Relaxed structures from a DFT study of gaseous Mo(O)H2; name: dihydridooxomolybdenum

They can include metastable forms and fragments. An ion may have rearranged or come apart. Learned potentials proposed many of the starting structures.

The neutral form of Mo(O)H2 (2 H, 1 Mo and 1 O atoms, triplet), relaxed in ωB97X-D3(BJ):
4
pbc="F F F"
Mo 0.001 0.002 0.008
O -0.297 -0.12 -1.603
H 1.235 1.123 0.517
H -0.939 -1.005 1.078

The cation of Mo(O)H2 (2 H, 1 Mo and 1 O atoms, charge +1, doublet), relaxed in ωB97X-D3(BJ):
4
pbc="F F F"
Mo 0.125 0.476 -0.58
O 1.031 -0.84 -0.693
H 0.013 0.553 1.067
H -1.169 -0.189 0.206

The anion of Mo(O)H2 (2 H, 1 Mo and 1 O atoms, charge -1, doublet), relaxed in ωB97X-D3(BJ):
4
pbc="F F F"
Mo -0.002 0.009 0.025
O -0.295 -0.123 -1.614
H 1.29 1.146 0.503
H -0.993 -1.032 1.086
